Relaxed surfaces of Rb2Tl2PbO6 (C2/m)

Miller indices refer to the conventional cell with roughly a = 6.0 Å, b = 10.3 Å, c = 7.0 Å, beta = 107.6°. A slab's termination, or an adsorbate's site, needn't be the most stable one. Unless it was free, the lattice is the bulk crystal's, which may come from another functional.

A (001) slab with CO added as an adsorbate (1 C, 13 O, 2 Pb, 4 Rb and 4 Tl atoms), relaxed in r2SCAN with the first 7 atoms held:
24
Lattice="5.8783 0 0 -2.8995 5.1134 0 0 0 29.0762" pbc="T T F"
Rb -1.354 4.21 6.997
O 3.409 2.596 8.835
O 0.56 4.221 8.85
O 0.456 0.734 8.854
Tl 2.438 0.82 9.997
Tl -0.48 2.488 9.999
Pb 2.457 4.219 9.99
O 4.409 0.735 11.149
O 1.517 2.583 11.144
O -1.521 4.183 11.148
Rb 3.435 2.458 13.292
Rb 0.443 4.192 13.287
O 2.377 0.794 15.427
O -0.486 2.474 15.435
O 2.359 4.053 15.443
Tl 4.331 0.713 16.587
Pb 1.421 2.423 16.581
Tl -1.524 4.144 16.594
O 0.439 0.79 17.681
O 3.304 2.401 17.758
O 0.461 4.051 17.755
Rb -0.52 2.342 19.649
C 2.93 0.531 20.021
O 1.858 0.271 20.288

A (001) slab with H2O added as an adsorbate (2 H, 13 O, 2 Pb, 4 Rb and 4 Tl atoms), relaxed in r2SCAN with the first 7 atoms held:
25
Lattice="5.8783 0 0 -2.8995 5.1134 0 0 0 29.0762" pbc="T T F"
Rb -1.354 4.21 6.997
O 3.409 2.596 8.835
O 0.56 4.221 8.85
O 0.456 0.734 8.854
Tl 2.438 0.82 9.997
Tl -0.48 2.488 9.999
Pb 2.457 4.219 9.99
O 4.409 0.736 11.148
O 1.518 2.583 11.144
O -1.522 4.182 11.148
Rb 3.43 2.459 13.299
Rb 0.446 4.195 13.281
O 2.358 0.799 15.433
O -0.46 2.476 15.43
O 2.342 4.083 15.434
Tl 4.341 0.724 16.584
Pb 1.417 2.439 16.609
Tl -1.507 4.161 16.551
O 0.455 0.788 17.722
O 3.335 2.434 17.666
O 0.49 4.044 17.786
H 5.8 0.09 19.139
H 1.641 4.405 19.278
Rb -1.045 2.72 19.839
O 2.342 4.785 19.851

A (001) slab (12 O, 2 Pb, 4 Rb and 4 Tl atoms), relaxed in r2SCAN with the first 7 atoms held:
22
Lattice="5.8783 0 0 -2.8995 5.1134 0 0 0 29.0762" pbc="T T F"
Rb -1.354 4.21 6.997
O 3.409 2.596 8.835
O 0.56 4.221 8.85
O 0.456 0.734 8.854
Tl 2.438 0.82 9.997
Tl -0.48 2.488 9.999
Pb 2.457 4.219 9.99
O 4.409 0.735 11.148
O 1.517 2.583 11.144
O -1.521 4.183 11.148
Rb 3.436 2.459 13.293
Rb 0.445 4.194 13.286
O 2.371 0.805 15.431
O -0.478 2.47 15.431
O 2.362 4.071 15.435
Tl 4.34 0.719 16.585
Pb 1.422 2.435 16.587
Tl -1.52 4.165 16.579
O 0.445 0.806 17.724
O 3.317 2.433 17.73
O 0.47 4.056 17.743
Rb -0.645 2.443 19.584
